Relaxed crystal structures

LaBiS3 (Pnma), relaxed in r2SCAN+rVV10:
{"group": "Pnma", "cell": {"a": 11.11, "b": 4.097, "c": 11.108}, "sites": [["La", "4c", 0.0115, 0.25, 0.1732], ["Bi", "4c", 0.1691, 0.25, 0.5332], ["S", "4c", 0.1187, 0.25, 0.9374], ["S", "4c", 0.281, 0.25, 0.1906], ["S", "4c", 0.4504, 0.25, 0.8711]]}

SmBiS3 (P21/m), relaxed in r2SCAN+rVV10:
{"group": "P2_1/m", "cell": {"a": 11.139, "b": 3.926, "c": 22.059, "beta": 102.74}, "sites": [["Sm", "2e", 0.0842, 0.25, 0.3611], ["Sm", "2e", 0.1971, 0.25, 0.0373], ["Sm", "2e", 0.3037, 0.25, 0.2312], ["Sm", "2e", 0.6828, 0.25, 0.2655], ["Bi", "2e", 0.0379, 0.25, 0.8532], ["Bi", "2e", 0.1731, 0.25, 0.5547], ["Bi", "2e", 0.4471, 0.25, 0.9161], ["Bi", "2e", 0.5392, 0.25, 0.5898], ["S", "2e", 0.0427, 0.25, 0.2298], ["S", "2e", 0.126, 0.25, 0.6701], ["S", "2e", 0.262, 0.25, 0.8141], ["S", "2e", 0.3546, 0.25, 0.4621], ["S", "2e", 0.4459, 0.25, 0.1346], ["S", "2e", 0.5045, 0.25, 0.7274], ["S", "2e", 0.6596, 0.25, 0.0099], ["S", "2e", 0.6629, 0.25, 0.3941], ["S", "2e", 0.7573, 0.25, 0.6779], ["S", "2e", 0.7976, 0.25, 0.8636], ["S", "2e", 0.9142, 0.25, 0.5457], ["S", "2e", 0.9487, 0.25, 0.0481]]}
